Relaxed structures from a DFT study of interstitial O in amorphous In-Zn oxide (In:Zn = 1:3)

They can include metastable forms and reference structures, such as a clean host or a free molecule. Learned potentials proposed many of the starting structures, and made any amorphous part.

A periodic cell (In18O82Zn54), relaxed in r2SCAN:
154
Lattice="12.3486 0 0 0 12.3486 0 0 0 12.3486" pbc="T T T"
Zn 2.697 0.527 0.013
O 7.292 10.884 0.121
O 6.062 6.861 0.155
In 12.327 11.562 0.166
In 5.744 1.861 0.321
In 7.092 8.741 0.281
In 11.581 2.252 0.396
O 3.391 5.183 0.356
O 1.063 7.382 0.493
O 4.564 0.015 0.57
O 7.849 1.347 0.575
O 11.482 9.793 0.612
O 3.202 2.43 0.701
O 0.872 0.953 0.935
O 9.015 8.05 0.934
O 0.611 3.917 1.098
Zn 0.01 5.835 1.238
Zn 4.497 6.485 1.226
O 8.056 5.13 1.596
O 3.467 8.146 1.579
Zn 9.922 9.689 1.643
Zn 4.04 3.92 1.693
Zn 9.703 4.062 1.72
Zn 1.535 8.228 2.146
Zn 7.081 11.206 2.084
Zn 9.042 1.074 2.166
O 10.51 2.355 2.241
O 5.727 2.893 2.17
O 9.037 11.416 2.225
In 1.658 2.429 2.386
Zn 9.026 6.735 2.356
O 6.702 9.186 2.423
Zn 4.021 12.02 2.384
Zn 6.657 4.481 2.703
O 10.355 5.338 3.053
O 0.289 6.813 3.099
In 4.798 8.639 3.086
O 5.075 5.929 3.159
O 5.893 12.226 3.181
O 2.651 0.744 3.317
O 0.974 9.584 3.341
O 3.194 3.616 3.406
O 11.771 12.249 3.399
Zn 6.583 1.666 3.513
O 3.849 10.447 3.514
O 10.045 9.273 3.572
Zn 1.171 11.635 3.778
O 8.402 1.529 3.943
Zn 11.31 1.7 3.932
Zn 8.079 9.033 3.949
Zn 10.208 11.288 3.91
O 0.457 3.009 4.106
In 12.229 5.049 4.165
O 8.232 7.095 4.182
Zn 3.805 2.029 4.386
In 11.793 8.369 4.377
O 7.4 4.568 4.535
Zn 3.597 5.176 4.547
Zn 6.432 6.373 4.511
Zn 9.23 5.183 4.722
Zn 5.282 11.12 4.691
Zn 2.459 9.41 4.776
O 3.976 8.098 4.92
O 5.631 2.097 5.184
O 6.739 9.864 5.213
O 1.735 5.237 5.319
O 1.74 11.117 5.587
Zn 8.799 1.408 5.792
O 10.795 1.544 5.8
Zn 1.468 3.267 5.845
O 10.834 4.857 5.802
O 9.702 11.234 5.775
O 0.978 8.468 5.873
O 10.434 7.787 6.031
O 2.907 2.001 6.12
In 6.666 3.658 6.238
O 4.657 4.607 6.181
Zn 5.368 8.716 6.177
O 6.396 7.015 6.32
Zn 5.683 0.717 6.527
Zn 1.592 6.782 6.511
Zn 8.324 7.571 6.506
Zn 7.872 10.876 6.499
O 4.567 11.518 6.484
Zn 2.733 0.093 6.557
Zn 10.221 9.531 6.793
O 8.641 3.154 6.903
O 7.57 0.388 7
Zn 0.888 10.165 7.037
Zn 10.983 12.315 6.988
In 10.927 3.131 7.185
Zn 4.026 3.055 7.327
Zn 10.714 6.209 7.357
O 0.686 3.339 7.638
In 5.007 6.147 7.649
O 8.398 9.31 7.586
O 11.471 10.581 7.786
O 8.764 6.278 7.889
O 2.945 6.433 7.929
O 0.194 6.463 7.995
O 4.742 8.746 7.992
O 1.669 0.043 8.154
O 5.212 1.682 8.162
O 6.435 4.285 8.259
Zn 4.966 10.632 8.263
O 11.135 1.318 8.456
Zn 1.516 5.036 8.619
O 1.535 9.354 8.748
In 8.507 4.259 8.832
O 10.598 4.449 8.829
Zn 3.082 8.186 8.829
O 2.988 3.612 8.88
Zn 0.098 8.045 8.987
In 7.123 0.892 9.062
In 0.809 1.688 9.1
O 6.592 11.169 9.267
Zn 7.668 6.97 9.371
Zn 8.138 9.976 9.435
O 5.758 6.395 9.599
Zn 4.072 1.15 9.651
Zn 10.986 10.489 9.742
O 3.952 11.407 9.746
O 8.58 2.194 9.799
In 1.906 11.14 9.873
Zn 10.246 0.877 10.084
O 3.757 3.822 10.132
Zn 5.623 4.374 10.069
O 9.283 11.451 10.103
O 11.122 8.573 10.222
O 12.338 11.719 10.415
O 2.413 1.384 10.574
O 1.171 5.191 10.582
O 8.497 5.597 10.622
O 8.009 8.431 10.628
O 5.789 1.036 10.743
In 11.365 4.683 10.745
O 0.087 2.776 10.821
O 3.123 7.91 10.783
Zn 5.052 7.605 10.866
In 5.54 11.301 11.232
Zn 9.519 7.299 11.373
In 2.106 3.483 11.569
O 6.489 3.668 11.646
Zn 2.245 6.435 11.619
Zn 8.358 2.785 11.663
O 5.159 9.347 11.8
Zn 11.947 8.22 11.954
O 10.538 0.529 12.072
O 10.049 3.625 12.139
O 11.076 6.306 12.067
O 2.09 10.869 12.08
Zn 8.804 11.991 12.082
Zn 7.313 5.4 12.163
Zn 3.207 9.293 12.273

A periodic cell (In18O82Zn54), relaxed in HSE06:
154
Lattice="12.3486 0 0 0 12.3486 0 0 0 12.3486" pbc="T T T"
Zn 2.686 0.538 0.005
O 7.29 10.883 0.111
In 12.331 11.562 0.132
O 6.064 6.872 0.164
In 5.795 1.845 0.318
In 7.095 8.747 0.27
In 11.58 2.241 0.394
O 3.411 5.186 0.368
O 1.054 7.37 0.503
O 4.568 0.045 0.561
O 7.872 1.34 0.565
O 11.489 9.808 0.604
O 3.137 2.437 0.711
O 0.849 0.933 0.942
O 9.004 8.048 0.934
O 0.588 3.91 1.103
Zn 12.346 5.828 1.235
Zn 4.506 6.485 1.258
O 8.052 5.105 1.598
O 3.47 8.154 1.581
Zn 9.939 9.674 1.647
Zn 4.035 3.891 1.683
Zn 9.712 4.051 1.719
O 5.73 2.876 2.15
Zn 7.092 11.206 2.075
Zn 9.054 1.064 2.168
O 10.518 2.342 2.235
Zn 1.534 8.205 2.156
O 9.045 11.406 2.218
Zn 9.002 6.715 2.35
In 1.643 2.431 2.381
O 6.696 9.191 2.409
Zn 4.032 12.065 2.385
Zn 6.646 4.474 2.715
O 10.355 5.329 3.052
O 0.273 6.801 3.118
In 4.79 8.706 3.055
O 5.087 5.889 3.159
O 5.902 12.228 3.176
O 2.641 0.759 3.311
O 0.974 9.566 3.35
O 3.182 3.611 3.396
Zn 6.58 1.665 3.525
O 3.841 10.484 3.501
O 11.777 12.25 3.461
O 10.056 9.267 3.576
Zn 1.179 11.629 3.787
O 8.401 1.53 3.938
Zn 11.312 1.704 3.944
Zn 8.076 9.024 3.939
Zn 10.209 11.278 3.91
O 0.454 3.017 4.101
In 12.222 5.041 4.17
O 8.219 7.094 4.173
Zn 3.788 2.04 4.392
In 11.797 8.361 4.379
O 7.398 4.569 4.545
Zn 3.594 5.15 4.544
Zn 6.425 6.372 4.52
Zn 9.232 5.184 4.716
Zn 5.281 11.123 4.686
Zn 2.458 9.405 4.774
O 4.007 8.127 4.876
O 5.628 2.117 5.188
O 6.74 9.869 5.205
O 1.726 5.23 5.316
O 1.753 11.107 5.598
Zn 8.796 1.428 5.791
O 10.786 1.568 5.815
O 10.837 4.852 5.803
O 9.695 11.245 5.777
Zn 1.453 3.263 5.851
O 0.978 8.454 5.867
O 10.436 7.799 6.026
O 2.902 2.007 6.125
In 6.667 3.671 6.241
O 4.662 4.608 6.188
Zn 5.368 8.714 6.172
O 6.383 7.009 6.333
Zn 5.685 0.744 6.537
Zn 1.583 6.767 6.515
Zn 8.308 7.58 6.54
Zn 7.869 10.889 6.489
O 4.583 11.54 6.479
Zn 2.735 0.092 6.563
Zn 10.206 9.544 6.786
O 8.634 3.172 6.904
O 7.566 0.402 7.007
Zn 0.892 10.139 7.029
Zn 10.984 12.319 6.98
In 10.927 3.135 7.201
Zn 4.024 3.053 7.33
Zn 10.717 6.217 7.339
O 0.679 3.33 7.649
O 8.391 9.325 7.583
In 5.002 6.137 7.651
O 11.482 10.578 7.766
O 8.77 6.279 7.9
O 2.953 6.444 7.918
O 0.192 6.458 8.001
O 4.741 8.774 7.982
O 1.699 0.067 8.175
O 5.211 1.692 8.175
O 6.442 4.287 8.258
Zn 4.968 10.652 8.265
O 11.144 1.315 8.457
Zn 1.514 5.037 8.633
O 1.551 9.357 8.75
In 8.508 4.264 8.824
O 10.589 4.431 8.848
Zn 3.102 8.187 8.832
O 3.013 3.647 8.887
Zn 0.12 8.042 8.992
In 7.106 0.901 9.058
In 0.801 1.684 9.107
O 6.593 11.187 9.277
Zn 7.651 6.953 9.384
Zn 8.13 9.979 9.439
O 5.74 6.391 9.591
Zn 4.069 1.143 9.662
Zn 11.005 10.482 9.726
O 8.568 2.184 9.784
O 3.954 11.413 9.758
In 1.913 11.139 9.861
Zn 10.233 0.87 10.07
O 3.742 3.833 10.123
Zn 5.618 4.364 10.068
O 9.302 11.431 10.104
O 11.144 8.572 10.221
O 0.006 11.715 10.398
O 2.409 1.411 10.572
O 1.169 5.18 10.597
O 8.477 5.584 10.622
O 8.003 8.425 10.626
O 5.795 1.033 10.745
O 0.086 2.772 10.826
In 11.37 4.668 10.752
O 3.126 7.894 10.786
Zn 5.051 7.591 10.886
In 5.539 11.308 11.235
Zn 9.508 7.284 11.371
Zn 8.371 2.785 11.645
In 2.095 3.479 11.564
O 6.495 3.656 11.643
Zn 2.252 6.423 11.643
O 5.165 9.357 11.795
O 11.073 6.298 12.049
Zn 11.943 8.22 11.963
O 10.55 0.528 12.056
O 10.059 3.617 12.137
O 2.095 10.873 12.058
Zn 8.813 11.982 12.068
Zn 7.297 5.392 12.174
Zn 3.212 9.291 12.256

A periodic cell (In18O82Zn54, charge -1, net moment 1 μB), relaxed in r2SCAN:
154
Lattice="12.3486 0 0 0 12.3486 0 0 0 12.3486" pbc="T T T"
Zn 2.647 0.682 0.045
O 6.077 6.831 0.146
O 7.397 10.829 0.131
In 5.951 1.818 0.201
In 12.322 11.556 0.159
O 3.475 5.192 0.262
In 7.145 8.683 0.327
O 1.034 7.456 0.438
O 4.551 0.124 0.476
In 11.637 2.294 0.506
O 7.993 1.373 0.59
O 11.433 9.798 0.578
O 2.791 2.576 0.752
O 0.821 0.9 1.025
O 9.02 7.916 1.07
Zn 12.298 5.922 1.155
Zn 4.524 6.467 1.261
O 8.011 5.1 1.544
Zn 3.996 3.828 1.642
O 3.435 8.111 1.576
O 0.262 4.078 1.658
Zn 9.932 9.597 1.679
Zn 9.659 4.021 1.804
O 5.72 2.887 2.029
Zn 1.492 8.211 2.141
Zn 7.106 11.216 2.076
Zn 9.037 1.044 2.258
O 10.506 2.294 2.308
O 9.055 11.399 2.279
Zn 4.062 12.11 2.322
O 6.688 9.232 2.401
In 1.601 2.467 2.493
Zn 8.913 6.636 2.596
Zn 6.6 4.496 2.673
O 0.126 6.818 3.035
In 4.771 8.752 3.028
O 5.053 5.875 3.129
O 5.918 12.265 3.134
O 2.682 0.769 3.332
O 10.116 5.18 3.302
O 3.229 3.606 3.425
O 0.994 9.557 3.357
Zn 6.51 1.732 3.494
O 3.848 10.544 3.485
O 11.827 12.188 3.538
O 10.034 9.247 3.599
Zn 1.272 11.622 3.782
O 8.336 1.697 3.948
Zn 10.248 11.226 3.928
Zn 11.325 1.636 3.977
In 12.166 4.929 3.961
Zn 8.027 9.145 3.965
O 0.462 2.909 4.251
O 8.057 7.253 4.276
In 11.792 8.338 4.392
Zn 3.779 2.039 4.479
O 7.284 4.586 4.517
Zn 3.568 5.198 4.536
Zn 6.334 6.391 4.538
Zn 5.247 11.242 4.715
O 3.966 8.072 4.804
Zn 2.463 9.364 4.808
Zn 9.204 4.511 4.975
O 5.613 2.055 5.218
O 1.666 5.269 5.223
O 6.648 9.915 5.222
O 1.841 11.103 5.591
Zn 8.72 1.467 5.793
O 10.701 1.553 5.807
O 10.993 4.713 5.845
O 9.627 11.18 5.76
Zn 1.478 3.38 5.888
O 0.962 8.491 5.902
O 10.486 7.735 6.008
O 2.854 2.038 6.197
In 6.489 3.715 6.226
O 4.513 4.581 6.229
Zn 5.323 8.641 6.151
O 6.284 6.942 6.384
Zn 8.3 7.448 6.373
Zn 1.509 6.759 6.474
Zn 7.819 10.82 6.525
O 4.648 11.734 6.503
Zn 2.784 0.112 6.571
O 8.592 3.326 6.681
Zn 5.749 0.91 6.81
Zn 10.214 9.467 6.769
Zn 10.913 12.281 6.899
O 7.635 0.382 7.076
Zn 0.952 10.226 7.065
In 11.106 3.079 7.226
Zn 10.762 6.162 7.282
Zn 3.719 3.127 7.539
O 8.413 9.216 7.546
O 11.474 10.587 7.692
O 0.887 3.342 7.801
In 4.927 6.024 7.785
O 8.825 6.268 7.836
O 4.454 8.988 7.781
O 2.888 6.528 7.857
O 0.201 6.425 8.047
Zn 4.988 10.72 8.216
O 1.722 12.286 8.161
O 5.145 1.95 8.309
O 6.491 4.381 8.257
O 11.211 1.244 8.371
Zn 1.692 5.093 8.674
In 8.541 4.274 8.77
O 10.628 4.407 8.789
Zn 3.072 8.218 8.822
O 1.508 9.379 8.788
Zn 0.058 8.066 8.911
In 0.837 1.564 9.128
In 7.699 0.476 9.195
O 3.548 4.184 9.16
O 6.657 10.911 9.212
Zn 7.738 7 9.309
O 5.849 6.787 9.442
Zn 8.249 9.801 9.427
Zn 11.048 10.65 9.632
O 8.806 2.215 9.725
Zn 5.557 3.589 9.738
Zn 4.301 1.094 9.834
O 4.035 11.466 9.803
In 1.979 11.102 9.909
O 9.272 11.536 9.996
O 11.169 8.76 10.131
Zn 10.554 1.143 10.213
O 0.055 11.832 10.396
O 2.444 1.481 10.513
O 8.545 5.601 10.586
O 6.295 0.762 10.709
O 12.1 2.555 10.748
In 11.414 4.596 10.7
O 1.239 5.014 10.652
O 8.136 8.384 10.727
O 3.12 7.896 10.782
Zn 5.056 7.603 10.894
O 4.63 2.708 11.164
In 2.72 3.575 11.206
In 5.641 11.196 11.227
O 6.816 3.649 11.358
Zn 9.481 7.161 11.518
Zn 8.57 2.742 11.606
Zn 2.212 6.433 11.643
Zn 11.941 8.295 11.823
O 11.172 6.333 11.889
O 5.163 9.325 11.915
O 10.571 0.516 12.132
Zn 7.275 5.366 12.071
O 2.092 10.879 12.079
Zn 8.869 11.988 12.111
O 10.124 3.691 12.24
Zn 3.183 9.276 12.29

A periodic cell (In18O82Zn54, charge -1, net moment 1 μB), relaxed in HSE06:
154
Lattice="12.3486 0 0 0 12.3486 0 0 0 12.3486" pbc="T T T"
Zn 2.634 0.696 0.029
O 7.389 10.821 0.114
In 12.326 11.557 0.131
In 5.949 1.749 0.236
O 6.062 6.838 0.159
O 3.461 5.203 0.286
In 7.141 8.68 0.317
O 1.014 7.447 0.449
O 4.536 0.111 0.473
In 11.631 2.28 0.504
O 7.984 1.347 0.582
O 11.432 9.818 0.579
O 2.779 2.58 0.747
O 0.811 0.89 1.016
O 9.003 7.914 1.075
Zn 12.29 5.908 1.159
Zn 4.511 6.476 1.284
O 8.014 5.084 1.544
Zn 4.009 3.804 1.632
O 0.248 4.053 1.63
O 3.431 8.131 1.577
Zn 9.939 9.585 1.686
Zn 9.673 4.011 1.8
O 5.731 2.864 2.031
Zn 1.484 8.203 2.143
Zn 7.104 11.209 2.06
Zn 9.042 1.027 2.254
O 10.503 2.276 2.3
O 9.048 11.383 2.279
Zn 4.053 12.139 2.332
O 6.675 9.232 2.387
In 1.595 2.481 2.478
Zn 8.9 6.614 2.598
Zn 6.601 4.482 2.672
In 4.757 8.805 3.001
O 5.056 5.851 3.128
O 0.112 6.805 3.051
O 5.916 12.268 3.119
O 2.665 0.788 3.325
O 10.122 5.16 3.309
O 3.221 3.603 3.41
O 0.988 9.546 3.365
Zn 6.522 1.719 3.516
O 3.84 10.571 3.487
O 10.049 9.249 3.607
O 11.822 12.196 3.59
Zn 1.266 11.628 3.799
Zn 8.022 9.14 3.95
Zn 10.243 11.223 3.932
Zn 11.322 1.649 3.987
O 8.347 1.664 3.956
In 12.158 4.934 3.981
O 0.459 2.928 4.23
O 8.061 7.257 4.274
In 11.798 8.333 4.394
Zn 3.768 2.052 4.478
O 7.288 4.585 4.513
Zn 3.564 5.179 4.527
Zn 6.342 6.392 4.525
Zn 5.251 11.252 4.712
O 3.997 8.107 4.772
Zn 2.463 9.367 4.801
Zn 9.212 4.495 4.984
O 5.612 2.068 5.225
O 1.665 5.268 5.218
O 6.661 9.938 5.212
O 1.845 11.102 5.604
Zn 8.732 1.47 5.809
O 10.71 1.585 5.828
O 9.63 11.211 5.771
Zn 1.468 3.377 5.879
O 11.005 4.712 5.861
O 0.975 8.47 5.888
O 10.504 7.758 6.011
Zn 5.336 8.657 6.133
O 2.85 2.045 6.191
In 6.491 3.729 6.211
O 4.518 4.588 6.229
O 6.285 6.953 6.368
Zn 8.298 7.458 6.389
Zn 1.513 6.743 6.488
Zn 7.827 10.839 6.522
O 4.656 11.745 6.506
Zn 2.781 0.117 6.582
O 8.585 3.335 6.673
Zn 5.748 0.924 6.818
Zn 10.206 9.492 6.764
Zn 10.941 12.299 6.899
Zn 0.951 10.186 7.043
O 7.628 0.396 7.102
In 11.126 3.089 7.248
Zn 10.769 6.177 7.274
Zn 3.715 3.139 7.531
O 8.413 9.23 7.541
O 11.492 10.594 7.679
O 0.89 3.341 7.801
In 4.945 6.047 7.756
O 8.836 6.271 7.84
O 4.483 8.976 7.778
O 2.907 6.512 7.861
O 0.206 6.429 8.056
O 6.505 4.396 8.217
Zn 4.979 10.717 8.216
O 1.759 12.334 8.196
O 5.132 1.962 8.315
O 11.242 1.256 8.379
Zn 1.695 5.09 8.696
In 8.544 4.277 8.752
O 10.621 4.386 8.813
Zn 3.093 8.21 8.814
O 1.535 9.382 8.772
Zn 0.081 8.073 8.919
In 7.693 0.466 9.212
In 0.86 1.588 9.15
O 3.52 4.148 9.187
O 6.653 10.915 9.22
Zn 7.723 6.968 9.326
O 5.829 6.77 9.435
Zn 8.237 9.79 9.43
Zn 11.062 10.663 9.618
O 8.784 2.205 9.729
Zn 5.533 3.587 9.671
Zn 4.309 1.085 9.831
O 4.029 11.451 9.808
In 1.977 11.099 9.892
O 9.266 11.528 9.989
O 11.202 8.78 10.131
Zn 10.559 1.166 10.206
O 0.07 11.84 10.388
O 2.496 1.535 10.519
O 8.514 5.561 10.587
O 6.254 0.76 10.701
In 11.416 4.58 10.713
O 1.234 5.006 10.671
O 8.129 8.365 10.727
O 12.106 2.551 10.756
O 3.118 7.884 10.778
Zn 5.05 7.577 10.903
In 2.748 3.6 11.221
In 5.636 11.181 11.21
O 4.713 2.809 11.266
O 6.768 3.632 11.348
Zn 9.45 7.11 11.534
Zn 8.554 2.723 11.61
Zn 2.201 6.436 11.657
Zn 11.916 8.295 11.839
O 11.161 6.317 11.886
O 5.168 9.322 11.902
O 2.083 10.873 12.05
O 10.573 0.51 12.119
Zn 7.245 5.36 12.082
Zn 8.877 11.967 12.092
O 10.117 3.667 12.231
Zn 3.187 9.274 12.265

A periodic cell (In18O82Zn54, charge -2), relaxed in r2SCAN:
154
Lattice="12.3486 0 0 0 12.3486 0 0 0 12.3486" pbc="T T T"
Zn 2.655 0.701 0.04
In 5.954 1.904 0.15
O 6.097 6.831 0.13
O 7.395 10.829 0.136
O 3.498 5.186 0.249
In 12.321 11.553 0.161
In 7.149 8.69 0.318
O 1.062 7.453 0.441
O 4.553 0.147 0.474
In 11.641 2.291 0.507
O 7.988 1.355 0.62
O 11.449 9.791 0.599
O 2.759 2.59 0.752
O 0.817 0.893 1.035
O 9.027 7.937 1.062
Zn 12.307 5.925 1.162
Zn 4.551 6.457 1.249
Zn 3.985 3.826 1.631
O 8.036 5.131 1.584
O 3.455 8.101 1.568
O 0.262 4.09 1.702
Zn 9.925 9.612 1.678
Zn 9.674 4.033 1.829
O 5.712 2.9 2.034
Zn 1.52 8.2 2.149
Zn 7.105 11.23 2.067
Zn 9.046 1.038 2.26
O 10.516 2.294 2.32
O 9.053 11.388 2.311
Zn 4.072 12.116 2.312
O 6.691 9.236 2.398
In 1.601 2.46 2.503
Zn 8.922 6.662 2.598
Zn 6.612 4.498 2.674
O 0.159 6.817 3.044
In 4.776 8.751 3.025
O 5.061 5.872 3.128
O 5.92 12.263 3.143
O 2.692 0.767 3.338
O 10.139 5.21 3.314
O 3.228 3.609 3.426
O 1.009 9.548 3.36
Zn 6.507 1.736 3.471
O 3.847 10.542 3.47
O 11.837 12.174 3.544
O 10.043 9.231 3.597
Zn 1.287 11.608 3.775
O 8.332 1.706 3.94
Zn 10.261 11.21 3.938
Zn 11.333 1.622 3.981
In 12.183 4.919 3.958
Zn 8.026 9.155 3.96
O 0.469 2.893 4.266
O 8.047 7.263 4.285
In 11.805 8.332 4.393
Zn 3.788 2.047 4.482
O 7.296 4.594 4.533
Zn 3.574 5.193 4.542
Zn 6.325 6.389 4.547
Zn 5.241 11.231 4.708
O 3.96 8.059 4.789
Zn 2.467 9.357 4.829
Zn 9.211 4.546 4.978
O 5.628 2.073 5.206
O 1.672 5.263 5.235
O 6.636 9.902 5.226
O 1.837 11.093 5.59
Zn 8.715 1.475 5.778
O 10.693 1.529 5.803
O 10.995 4.702 5.844
O 9.627 11.149 5.762
Zn 1.474 3.371 5.907
O 0.962 8.494 5.917
O 10.498 7.717 6
O 2.862 2.036 6.201
In 6.507 3.718 6.245
O 4.525 4.564 6.227
Zn 5.3 8.618 6.168
O 6.254 6.927 6.396
Zn 8.277 7.441 6.365
Zn 1.515 6.762 6.479
Zn 7.812 10.808 6.523
O 4.64 11.756 6.477
Zn 2.775 0.111 6.562
O 8.603 3.321 6.702
Zn 5.764 0.908 6.779
Zn 10.21 9.439 6.769
Zn 10.892 12.256 6.907
O 7.648 0.377 7.056
Zn 0.958 10.242 7.093
In 11.062 3.065 7.225
Zn 10.765 6.153 7.282
O 8.403 9.202 7.544
Zn 3.748 3.099 7.553
O 4.342 9.083 7.708
O 11.458 10.558 7.706
O 0.838 3.322 7.787
In 4.906 5.966 7.821
O 8.822 6.261 7.806
O 2.892 6.553 7.854
O 0.203 6.425 8.056
O 1.678 12.261 8.132
Zn 4.97 10.759 8.207
O 5.175 1.918 8.299
O 6.488 4.376 8.291
O 11.176 1.223 8.367
Zn 1.678 5.088 8.672
In 8.548 4.297 8.807
O 10.635 4.417 8.787
Zn 3.08 8.233 8.828
O 1.495 9.383 8.826
Zn 0.062 8.065 8.929
In 0.8 1.559 9.103
O 3.473 4.191 9.11
In 7.695 0.502 9.176
O 6.64 10.935 9.182
Zn 7.75 7.025 9.292
O 5.849 6.893 9.38
Zn 8.216 9.824 9.417
Zn 11.019 10.616 9.644
O 8.818 2.224 9.726
Zn 4.257 1.114 9.826
Zn 5.679 3.521 9.817
O 4.029 11.487 9.807
In 1.968 11.137 9.92
O 9.258 11.543 9.99
Zn 10.543 1.132 10.222
O 11.145 8.721 10.156
O 0.017 11.8 10.399
O 2.35 1.414 10.501
O 8.594 5.662 10.559
O 6.352 0.76 10.726
O 12.059 2.55 10.74
In 11.402 4.605 10.709
O 1.229 4.997 10.668
O 8.129 8.42 10.718
O 3.133 7.873 10.779
Zn 5.072 7.597 10.899
O 4.569 2.644 11.096
In 2.724 3.542 11.169
In 5.632 11.227 11.238
O 6.893 3.627 11.449
Zn 9.52 7.219 11.473
Zn 8.6 2.741 11.638
Zn 2.224 6.408 11.643
Zn 11.963 8.293 11.845
O 11.184 6.34 11.911
O 5.162 9.34 11.903
O 10.564 0.509 12.149
Zn 7.35 5.371 12.077
O 2.085 10.864 12.08
Zn 8.835 12.021 12.089
O 10.148 3.706 12.272
Zn 3.184 9.264 12.276

A periodic cell (In18O82Zn54, charge -2), relaxed in HSE06:
154
Lattice="12.3486 0 0 0 12.3486 0 0 0 12.3486" pbc="T T T"
Zn 2.646 0.717 0.027
In 5.959 1.897 0.146
O 6.099 6.841 0.137
O 7.392 10.823 0.126
In 12.323 11.554 0.133
O 3.513 5.185 0.255
In 7.149 8.693 0.308
O 1.054 7.433 0.449
O 4.547 0.155 0.466
In 11.633 2.273 0.505
O 7.985 1.347 0.616
O 11.459 9.806 0.604
O 2.732 2.6 0.747
O 0.803 0.883 1.031
O 9.015 7.938 1.064
Zn 12.3 5.913 1.164
Zn 4.552 6.464 1.263
Zn 3.984 3.806 1.626
O 8.038 5.117 1.587
O 3.458 8.115 1.564
O 0.248 4.076 1.699
Zn 9.935 9.605 1.681
Zn 9.687 4.023 1.828
O 5.715 2.889 2.027
Zn 7.105 11.229 2.055
Zn 1.517 8.185 2.151
Zn 9.047 1.029 2.255
O 10.52 2.276 2.313
O 9.049 11.377 2.318
Zn 4.077 12.15 2.314
O 6.678 9.236 2.386
In 1.592 2.468 2.496
Zn 8.91 6.645 2.602
Zn 6.608 4.49 2.677
In 4.762 8.8 3.002
O 5.062 5.857 3.128
O 0.145 6.804 3.059
O 5.923 12.265 3.138
O 2.683 0.786 3.33
O 10.141 5.192 3.32
O 3.218 3.605 3.415
O 1.009 9.532 3.365
Zn 6.512 1.732 3.483
O 3.841 10.57 3.462
O 10.058 9.227 3.602
O 11.839 12.176 3.598
Zn 1.289 11.609 3.786
O 8.336 1.697 3.94
Zn 8.019 9.15 3.946
Zn 10.258 11.204 3.939
Zn 11.333 1.628 3.992
In 12.177 4.916 3.965
O 0.468 2.904 4.254
O 8.044 7.268 4.288
In 11.812 8.325 4.394
Zn 3.779 2.059 4.487
O 7.294 4.594 4.533
Zn 3.57 5.174 4.538
Zn 6.326 6.388 4.546
Zn 5.242 11.236 4.707
O 3.988 8.095 4.763
Zn 2.464 9.356 4.825
Zn 9.214 4.528 4.983
O 5.629 2.087 5.214
O 1.668 5.261 5.231
O 6.643 9.916 5.22
O 1.847 11.092 5.597
Zn 8.717 1.484 5.785
O 10.69 1.557 5.82
O 9.625 11.168 5.768
Zn 1.465 3.369 5.904
O 11.005 4.697 5.852
O 0.968 8.483 5.909
O 10.514 7.734 6
O 2.86 2.045 6.203
In 6.508 3.732 6.24
O 4.534 4.568 6.23
Zn 5.306 8.623 6.163
O 6.245 6.923 6.396
Zn 8.263 7.447 6.382
Zn 1.511 6.751 6.489
Zn 7.814 10.821 6.519
O 4.646 11.767 6.479
Zn 2.774 0.116 6.57
O 8.591 3.335 6.695
Zn 5.76 0.922 6.788
Zn 10.199 9.455 6.762
Zn 10.902 12.268 6.904
O 7.642 0.388 7.07
Zn 0.959 10.225 7.082
In 11.074 3.074 7.24
Zn 10.769 6.161 7.27
O 8.4 9.21 7.54
Zn 3.76 3.104 7.554
O 4.372 9.078 7.72
O 11.468 10.56 7.693
O 0.837 3.317 7.789
In 4.91 5.962 7.818
O 8.826 6.26 7.81
O 2.902 6.544 7.854
O 0.203 6.427 8.063
O 1.692 12.283 8.148
Zn 4.96 10.767 8.213
O 5.167 1.92 8.312
O 6.494 4.367 8.285
O 11.191 1.231 8.366
Zn 1.683 5.087 8.686
In 8.549 4.299 8.795
O 10.628 4.401 8.806
Zn 3.093 8.229 8.82
O 1.516 9.389 8.818
Zn 0.08 8.073 8.931
In 0.799 1.566 9.109
O 3.479 4.188 9.121
In 7.695 0.495 9.18
O 6.635 10.945 9.187
Zn 7.737 7.006 9.304
O 5.837 6.874 9.377
Zn 8.201 9.823 9.419
Zn 11.03 10.622 9.632
O 8.807 2.219 9.719
Zn 4.247 1.117 9.836
Zn 5.678 3.509 9.817
O 4.023 11.493 9.818
In 1.967 11.139 9.907
O 9.256 11.541 9.976
Zn 10.54 1.149 10.214
O 11.173 8.733 10.159
O 0.027 11.803 10.389
O 2.343 1.442 10.498
O 8.575 5.646 10.559
O 6.364 0.753 10.732
O 12.054 2.546 10.746
In 11.408 4.59 10.717
O 1.232 4.983 10.679
O 8.126 8.411 10.715
O 3.138 7.861 10.776
Zn 5.075 7.585 10.904
O 4.568 2.636 11.112
In 2.737 3.547 11.17
In 5.631 11.233 11.234
O 6.883 3.617 11.455
Zn 9.504 7.192 11.481
Zn 8.594 2.742 11.632
Zn 2.231 6.401 11.655
O 11.181 6.328 11.901
Zn 11.956 8.294 11.861
O 5.171 9.348 11.885
O 10.565 0.501 12.137
Zn 7.333 5.36 12.085
O 2.078 10.857 12.054
Zn 8.824 12.027 12.066
O 10.152 3.692 12.268
Zn 3.193 9.264 12.252
